Relaxed structures: Mg2SnPCl3

In Mg2SnPCl3, one P atom in 4 was replaced by Si or S. All runs used one cell of 28 atoms, in which the atoms and the lattice relaxed.

Mg2SnPCl3 (P4/mmm), relaxed in LDA (VASP):
{"group": "P4/mmm", "cell": {"a": 5.346, "c": 5.38}, "sites": [["Cl", "1a", 0, 0, 0], ["Cl", "2e", 0, 0.5, 0.5], ["Mg", "2f", 0, 0.5, 0], ["P", "1c", 0.5, 0.5, 0], ["Sn", "1d", 0.5, 0.5, 0.5]]}

Si substituting for P in Mg2SnPCl3 (P4/mmm), 1 in 4, relaxed in LDA (VASP):
{"group": "I4/mmm", "cell": {"a": 10.712, "c": 10.784}, "sites": [["Cl", "8h", 0.2438, 0.2438, 0], ["Cl", "16n", 0, 0.2508, 0.2442], ["Mg", "8i", 0, 0.2472, 0], ["Mg", "8j", 0, 0.2502, 0.5], ["P", "2a", 0, 0, 0], ["P", "4c", 0, 0.5, 0], ["Si", "2b", 0, 0, 0.5], ["Sn", "4d", 0, 0.5, 0.25], ["Sn", "4e", 0, 0, 0.2524]]}

S substituting for P in Mg2SnPCl3 (P4/mmm), 1 in 4, relaxed in LDA (VASP):
{"group": "I4/mmm", "cell": {"a": 10.695, "c": 10.899}, "sites": [["Cl", "8h", 0.2442, 0.2442, 0.5], ["Cl", "16n", 0, 0.2498, 0.2552], ["Mg", "8i", 0, 0.2524, 0], ["Mg", "8j", 0, 0.2535, 0.5], ["P", "2a", 0, 0, 0], ["P", "4c", 0, 0.5, 0], ["S", "2b", 0, 0, 0.5], ["Sn", "4d", 0, 0.5, 0.25], ["Sn", "4e", 0, 0, 0.2433]]}
